Relaxed structures from a DFT study of Be on In's site at the In core of the 30° Shockley partial in InP (F-43m)

They can include metastable forms and reference structures, such as a clean host or a free molecule. Learned potentials proposed many of the starting structures, and made any amorphous part.

The defect in the dipole's cell (BeIn287P288, charge -1), relaxed in r2SCAN:
576
Lattice="22.3452 -20.4671 0.9988 21.172 20.4671 -0.9253 0 0 16.707" pbc="T T T"
P 13.004 9.794 -0.405
P 27.515 9.779 -0.254
In 15.43 10.639 -0.276
In 29.916 10.632 -0.336
P 15.46 13.206 -0.253
P 17.894 6.392 -0.225
P 25.146 6.377 -0.189
In 20.312 7.231 -0.189
In 27.549 7.227 -0.25
P 20.283 9.787 -0.207
In 22.696 10.632 -0.202
P 22.697 13.188 -0.166
In 25.103 14.037 -0.2
In 17.885 14.051 -0.175
P 22.818 2.97 -0.1
In 17.969 3.839 -0.15
In 25.22 3.823 -0.125
P 17.951 16.612 -0.082
P 25.127 16.592 -0.117
In 20.378 17.472 -0.06
In 15.86 0.443 0.04
In 22.963 0.417 0.04
P 13.522 -0.48 0.143
In 20.71 -2.98 0.175
In 13.55 -3.034 0.294
In 28.023 -2.971 0.251
P 30.527 -7.222 0.392
P 32.959 -3.738 0.366
In 11.179 -6.566 0.484
In 32.941 -6.32 0.487
P 11.227 -4.051 0.495
P 8.742 -7.293 0.622
In 6.346 -3.007 0.737
In 35.367 -2.87 0.824
P 6.385 -0.444 0.872
In 4.051 0.469 0.989
P 42.922 -0.434 1.101
P 35.398 -0.298 1.202
In 40.524 0.429 1.167
P 4.401 3.004 1.24
In 6.857 3.832 1.303
P 6.92 6.391 1.418
In 35.901 3.873 1.484
P 35.958 6.42 1.544
P 9.97 -0.638 1.641
Be 33.556 0.716 1.637
In 9.36 7.207 1.617
P 11.891 2.922 1.719
P 33.576 2.852 1.693
In 31.162 7.266 1.712
P 31.141 9.812 1.736
In 11.794 10.674 1.665
In 14.302 3.825 1.848
P 14.243 6.385 1.765
P 28.766 6.399 1.835
P 16.65 9.794 1.823
In 26.31 10.63 1.841
In 28.812 3.847 1.879
P 21.525 6.381 1.908
In 16.666 7.233 1.853
In 23.934 7.228 1.897
P 23.904 9.783 1.884
In 19.071 10.636 1.879
P 19.089 13.196 1.913
P 26.305 13.185 1.874
In 21.504 14.047 1.932
P 19.188 2.979 1.96
P 26.43 2.97 1.967
In 21.598 3.826 1.976
P 21.562 16.605 2.021
In 23.974 17.47 1.997
P 24.212 -0.435 2.125
P 31.702 -0.279 2.101
In 12.243 0.412 2.146
In 19.355 0.43 2.139
In 26.616 0.418 2.096
In 21.936 -16.612 2.243
P 16.956 -0.426 2.188
P 19.526 -17.478 2.289
P 22.007 -14.053 2.331
In 24.426 -13.2 2.338
In 22.001 -6.388 2.34
P 21.941 -3.832 2.267
In 17.106 -2.978 2.3
In 24.356 -2.988 2.277
In 17.194 -13.201 2.387
P 17.199 -10.646 2.421
P 24.455 -10.637 2.37
In 19.609 -9.792 2.372
In 26.878 -9.786 2.416
P 19.588 -7.236 2.356
P 26.885 -7.218 2.387
In 14.756 -6.404 2.446
P 14.713 -3.849 2.407
P 29.302 -3.776 2.363
In 31.724 -2.852 2.402
In 29.31 -6.352 2.461
In 9.963 -3.101 2.48
P 31.726 -10.681 2.561
In 12.378 -9.818 2.563
P 12.36 -7.271 2.607
P 34.158 -7.213 2.599
In 7.535 -6.439 2.715
In 36.584 -6.372 2.811
P 7.559 -3.888 2.776
In 7.818 0.429 2.804
P 36.626 -3.797 2.886
In 39.076 -2.987 3.001
P 2.958 -0.437 3.097
P 39.221 -0.423 3.207
In 0.57 0.438 3.151
In 36.825 0.477 3.23
P 8.131 2.929 3.375
P 37.092 3.013 3.554
In 34.776 7.261 3.65
In 10.591 3.724 3.748
In 32.375 3.869 3.713
P 10.583 6.311 3.727
P 32.375 6.415 3.777
In 13 7.214 3.836
P 13.005 9.791 3.773
In 29.929 10.653 3.829
In 27.55 7.244 3.922
P 27.525 9.797 3.921
In 15.425 10.651 3.897
P 15.445 13.222 3.912
P 15.529 2.972 3.974
P 30.007 3.006 3.978
In 17.954 3.821 4.032
In 25.216 3.83 4.043
P 17.887 6.379 3.954
P 25.151 6.384 3.984
In 20.306 7.226 3.99
P 20.285 9.785 3.969
In 22.698 10.636 3.976
P 22.713 13.195 4.01
In 17.874 14.052 3.998
In 25.123 14.053 3.977
In 30.222 0.466 4.068
P 22.819 2.973 4.071
P 17.93 16.614 4.087
P 25.187 16.614 4.058
In 20.356 17.47 4.113
P 20.596 -0.434 4.213
P 27.841 -0.434 4.2
In 15.663 0.427 4.238
In 22.989 0.422 4.196
P 23.124 -17.472 4.328
In 25.548 -16.611 4.335
In 20.726 -2.986 4.348
In 18.329 -16.608 4.381
P 25.626 -14.053 4.43
In 20.8 -13.198 4.422
P 23.219 -7.232 4.434
In 18.381 -6.393 4.447
P 18.324 -3.839 4.38
P 25.591 -3.83 4.381
In 28.013 -2.986 4.42
P 13.224 -0.436 4.369
P 18.387 -14.052 4.466
In 28.053 -13.208 4.497
P 20.816 -10.64 4.458
P 28.089 -10.644 4.516
In 16.002 -9.802 4.52
In 23.233 -9.791 4.453
P 15.978 -7.251 4.516
In 25.64 -6.391 4.462
In 13.479 -2.984 4.473
P 13.601 -10.666 4.616
In 30.517 -9.797 4.629
P 30.529 -7.219 4.572
P 32.974 -3.741 4.556
In 11.116 -6.358 4.668
In 32.948 -6.331 4.664
P 11.061 -3.769 4.688
P 8.736 -7.263 4.794
In 6.432 -3.001 4.907
In 35.418 -2.992 5.002
P 6.728 -0.441 4.998
In 4.283 0.428 5.132
P 42.831 -0.434 5.266
In 40.435 0.438 5.318
P 35.706 -0.434 5.38
P 4.439 2.983 5.406
In 6.881 3.815 5.459
P 6.93 6.379 5.581
In 35.974 3.92 5.672
P 35.973 6.459 5.739
In 9.364 7.206 5.785
In 11.793 10.67 5.842
In 33.54 0.67 5.878
P 11.843 2.885 5.926
P 33.55 3.157 5.874
P 14.231 6.362 5.947
In 31.154 7.263 5.87
P 31.138 9.81 5.897
In 14.274 3.795 6.038
P 28.758 6.402 6.006
In 16.655 7.223 6.028
P 16.645 9.788 5.992
In 26.309 10.624 6.018
P 19.194 2.978 6.133
P 26.415 2.972 6.139
In 28.793 3.853 6.061
P 21.528 6.379 6.083
In 23.937 7.224 6.074
P 23.902 9.779 6.061
In 19.068 10.633 6.053
P 19.088 13.195 6.081
P 26.299 13.177 6.058
In 21.505 14.048 6.101
In 21.604 3.824 6.151
P 21.565 16.608 6.182
In 23.977 17.48 6.153
P 16.975 -0.434 6.285
P 24.183 -0.44 6.3
P 31.357 -0.441 6.257
In 19.369 0.428 6.274
In 26.577 0.421 6.261
In 21.917 -16.613 6.419
P 21.936 -3.834 6.45
P 19.501 -17.477 6.461
P 21.995 -14.055 6.505
In 24.412 -13.2 6.515
P 24.443 -10.641 6.545
P 19.587 -7.232 6.54
In 22 -6.389 6.52
P 14.713 -3.858 6.533
P 29.251 -3.824 6.546
In 17.105 -2.986 6.455
In 24.349 -2.992 6.453
In 17.211 -13.18 6.57
P 17.204 -10.63 6.607
In 19.615 -9.787 6.553
In 26.867 -9.801 6.596
P 26.862 -7.238 6.564
In 14.76 -6.411 6.601
In 29.286 -6.392 6.645
In 31.684 -2.989 6.612
In 12.102 0.4 6.565
P 31.726 -10.684 6.735
In 12.376 -9.826 6.696
P 12.362 -7.279 6.694
P 34.158 -7.218 6.781
In 7.53 -6.454 6.904
In 9.927 -3.098 6.916
In 36.588 -6.394 7.006
P 7.529 -3.908 6.997
P 36.634 -3.825 7.106
In 39.08 -3 7.188
P 2.978 -0.424 7.179
In 7.677 0.446 7.23
In 0.578 0.438 7.255
P 39.27 -0.44 7.419
In 36.897 0.465 7.544
P 8.086 2.965 7.577
P 9.929 -0.629 7.745
P 37.091 3.014 7.751
In 34.766 7.298 7.843
In 10.561 3.743 7.941
P 10.573 6.324 7.906
P 13.003 9.791 7.95
In 32.327 3.949 7.994
P 32.351 6.483 7.965
In 12.995 7.216 8.012
In 29.918 10.627 8.001
P 15.561 2.976 8.148
P 29.984 3.005 8.15
P 17.895 6.393 8.129
In 27.549 7.227 8.108
P 20.283 9.787 8.146
P 27.517 9.779 8.099
In 15.43 10.637 8.075
P 15.459 13.203 8.094
In 17.972 3.839 8.205
In 25.217 3.819 8.233
P 25.148 6.374 8.164
In 20.314 7.23 8.167
In 22.696 10.631 8.153
P 22.695 13.189 8.188
In 17.886 14.045 8.174
In 25.103 14.037 8.154
P 25.125 16.592 8.236
In 30.107 0.462 8.307
P 22.816 2.968 8.252
P 17.955 16.605 8.263
In 20.381 17.471 8.288
P 20.554 -0.429 8.396
P 27.746 -0.448 8.372
In 15.864 0.442 8.394
In 22.961 0.415 8.379
P 23.126 -17.475 8.49
In 25.554 -16.617 8.493
In 20.709 -2.981 8.525
P 13.525 -0.48 8.497
In 18.329 -16.61 8.568
P 18.39 -14.053 8.647
P 25.626 -14.059 8.595
In 20.801 -13.202 8.604
P 20.817 -10.645 8.636
In 23.232 -9.798 8.634
P 23.213 -7.241 8.613
In 18.368 -6.384 8.626
In 25.631 -6.4 8.642
P 18.302 -3.828 8.559
P 25.572 -3.843 8.559
In 13.552 -3.034 8.647
In 27.988 -2.994 8.606
In 28.058 -13.226 8.665
P 28.088 -10.659 8.69
In 15.989 -9.786 8.701
P 15.96 -7.233 8.697
P 13.577 -10.619 8.797
In 30.515 -9.809 8.807
P 30.525 -7.233 8.751
In 11.18 -6.566 8.835
In 32.947 -6.342 8.85
P 11.228 -4.052 8.847
P 32.977 -3.756 8.752
P 8.744 -7.297 8.968
In 6.345 -3.009 9.091
In 35.416 -2.926 9.195
P 6.381 -0.446 9.223
In 4.045 0.467 9.339
P 42.931 -0.435 9.435
In 40.537 0.431 9.494
P 35.593 -0.381 9.579
P 4.398 3.001 9.592
In 6.855 3.829 9.657
P 6.918 6.388 9.772
In 35.92 3.899 9.866
P 35.971 6.445 9.908
P 9.97 -0.638 9.993
P 33.516 3.13 10.046
In 9.358 7.202 9.972
In 11.793 10.666 10.022
P 11.891 2.922 10.073
P 14.243 6.384 10.119
In 31.142 7.298 10.072
P 31.135 9.838 10.087
In 14.303 3.824 10.202
P 28.763 6.391 10.192
In 16.666 7.233 10.207
P 16.649 9.795 10.176
P 23.907 9.78 10.238
In 19.07 10.637 10.233
In 26.314 10.628 10.197
P 26.306 13.183 10.228
P 19.193 2.978 10.315
P 26.427 2.97 10.327
In 21.604 3.822 10.335
In 28.818 3.835 10.273
P 21.53 6.378 10.262
In 23.941 7.224 10.255
P 19.086 13.197 10.268
In 21.502 14.048 10.286
P 31.256 -0.454 10.378
P 21.557 16.607 10.376
In 23.971 17.47 10.351
P 16.964 -0.423 10.543
P 24.172 -0.443 10.482
In 12.243 0.411 10.499
In 19.368 0.429 10.496
In 26.563 0.417 10.464
P 19.518 -17.48 10.637
In 21.93 -16.618 10.593
P 21.929 -3.836 10.62
In 24.341 -2.995 10.632
P 22.002 -14.061 10.683
In 17.204 -13.185 10.746
In 24.42 -13.212 10.691
P 24.442 -10.652 10.724
In 19.612 -9.789 10.726
P 26.853 -7.25 10.741
P 19.584 -7.235 10.71
In 21.996 -6.391 10.694
P 29.226 -3.844 10.722
In 17.11 -2.976 10.654
In 33.499 0.665 10.692
P 17.203 -10.634 10.776
In 26.864 -9.811 10.77
In 14.758 -6.399 10.8
In 29.275 -6.404 10.819
P 14.716 -3.845 10.761
In 9.963 -3.102 10.832
In 31.641 -2.961 10.767
P 31.725 -10.687 10.916
In 12.379 -9.811 10.92
P 12.361 -7.264 10.961
P 34.162 -7.223 10.962
In 7.538 -6.446 11.068
P 7.56 -3.893 11.128
In 36.594 -6.398 11.175
In 7.815 0.427 11.158
P 36.653 -3.835 11.262
In 39.1 -3.008 11.36
P 2.953 -0.436 11.448
In 0.561 0.437 11.503
P 39.354 -0.456 11.569
In 36.97 0.386 11.659
P 8.129 2.927 11.729
P 37.094 2.965 11.908
In 34.778 7.277 12.016
In 10.59 3.722 12.102
P 10.582 6.309 12.082
P 13.005 9.788 12.13
In 32.381 3.99 12.175
P 32.352 6.514 12.154
In 12.999 7.212 12.19
In 29.931 10.651 12.196
P 15.53 2.972 12.328
P 30.042 2.969 12.336
P 17.888 6.379 12.307
P 25.158 6.379 12.343
In 20.307 7.226 12.343
In 27.56 7.238 12.287
P 20.285 9.785 12.323
P 27.528 9.792 12.278
In 15.426 10.645 12.257
In 22.699 10.636 12.328
P 15.448 13.213 12.282
In 25.122 14.053 12.33
P 22.827 2.971 12.433
In 17.955 3.82 12.386
In 25.228 3.823 12.415
P 22.712 13.196 12.363
In 17.875 14.046 12.36
P 25.185 16.615 12.411
In 30.127 0.394 12.518
P 17.934 16.606 12.459
In 20.356 17.467 12.474
P 27.744 -0.452 12.579
P 20.603 -0.432 12.578
In 15.667 0.426 12.591
In 23 0.421 12.576
P 23.12 -17.474 12.68
In 18.315 -16.621 12.737
In 25.545 -16.614 12.688
P 18.326 -3.836 12.736
P 25.564 -3.847 12.738
In 20.728 -2.984 12.707
P 13.226 -0.435 12.722
P 18.389 -14.061 12.819
P 25.624 -14.056 12.784
In 20.799 -13.205 12.777
P 20.813 -10.646 12.812
In 23.228 -9.799 12.809
P 23.208 -7.241 12.79
In 18.384 -6.389 12.803
In 25.627 -6.403 12.818
In 13.48 -2.983 12.828
In 27.98 -2.998 12.785
In 28.052 -13.212 12.852
P 28.088 -10.648 12.87
In 16.007 -9.792 12.877
P 15.981 -7.243 12.871
P 30.53 -7.224 12.924
P 32.985 -3.73 12.902
P 13.607 -10.65 12.973
In 30.517 -9.8 12.984
In 11.116 -6.355 13.024
In 32.948 -6.317 13.018
P 11.061 -3.766 13.042
P 8.737 -7.264 13.152
In 6.432 -3.003 13.259
In 35.452 -2.973 13.364
P 6.723 -0.443 13.351
In 4.277 0.427 13.487
In 33.601 0.649 13.498
P 42.856 -0.439 13.638
In 40.466 0.432 13.715
P 35.847 -0.47 13.798
P 4.436 2.982 13.76
In 6.879 3.815 13.813
P 6.93 6.38 13.936
In 35.958 3.901 14.017
P 35.983 6.447 14.087
In 9.363 7.207 14.139
P 33.576 3.099 14.225
In 11.792 10.677 14.195
P 11.842 2.885 14.279
P 14.231 6.361 14.301
In 31.154 7.273 14.276
P 31.138 9.819 14.275
In 14.273 3.794 14.391
In 28.835 3.83 14.411
P 21.528 6.379 14.437
P 28.766 6.388 14.369
In 16.655 7.222 14.382
In 23.938 7.225 14.427
P 16.647 9.786 14.35
P 23.903 9.78 14.414
In 19.068 10.632 14.409
In 26.31 10.625 14.372
P 19.09 13.193 14.442
P 26.299 13.177 14.411
P 19.195 2.978 14.487
P 26.441 2.97 14.508
In 21.604 3.824 14.507
In 21.505 14.047 14.457
P 21.566 16.607 14.542
In 23.978 17.48 14.509
P 16.976 -0.434 14.641
P 31.494 -0.371 14.587
In 19.37 0.428 14.634
P 24.205 -0.434 14.688
In 26.609 0.42 14.684
P 19.504 -17.478 14.816
In 21.917 -16.614 14.774
P 21.939 -3.831 14.809
In 17.105 -2.985 14.811
In 24.352 -2.988 14.817
P 21.997 -14.056 14.861
In 17.213 -13.182 14.921
In 24.414 -13.198 14.869
P 24.445 -10.64 14.9
In 19.617 -9.785 14.907
In 26.869 -9.796 14.95
P 19.589 -7.231 14.896
P 26.866 -7.234 14.916
In 22.002 -6.387 14.877
P 14.713 -3.856 14.888
P 29.26 -3.814 14.888
In 31.679 -2.907 14.926
In 12.1 0.399 14.918
P 17.209 -10.63 14.961
In 14.761 -6.409 14.957
In 29.29 -6.378 14.99
P 31.726 -10.682 15.091
In 12.377 -9.821 15.054
P 12.362 -7.275 15.05
P 34.156 -7.212 15.134
In 7.53 -6.454 15.261
In 9.927 -3.097 15.27
In 36.585 -6.386 15.371
P 7.529 -3.908 15.351
P 36.629 -3.822 15.484
P 2.981 -0.424 15.542
In 39.073 -2.99 15.552
In 0.583 0.438 15.63
In 7.676 0.446 15.582
P 39.273 -0.435 15.81
In 36.882 0.462 15.941
P 8.086 2.965 15.93
P 9.928 -0.628 16.1
P 37.106 3.012 16.098
In 34.768 7.29 16.184
In 10.56 3.744 16.294
P 10.573 6.325 16.26
P 32.379 6.414 16.337
In 32.412 3.857 16.359
In 12.995 7.218 16.365
P 15.559 2.976 16.501
P 30.031 2.999 16.513
In 30.323 0.463 16.707
P 23.128 -17.473 16.847
In 25.554 -16.614 16.848
P 20.556 -0.427 16.756
P 27.904 -0.417 16.761
In 18.335 -16.61 16.924
P 25.628 -14.055 16.95
P 18.303 -3.829 16.914
P 25.601 -3.824 16.915
P 18.396 -14.053 16.999
In 20.804 -13.197 16.958
In 28.059 -13.22 17.019
P 28.09 -10.652 17.044
P 20.823 -10.64 16.991
In 23.238 -9.789 16.989
P 23.227 -7.231 16.968
In 18.368 -6.385 16.981
In 25.647 -6.384 16.996
P 13.579 -10.626 17.149
In 15.99 -9.79 17.053
P 15.96 -7.236 17.051
In 30.516 -9.799 17.16
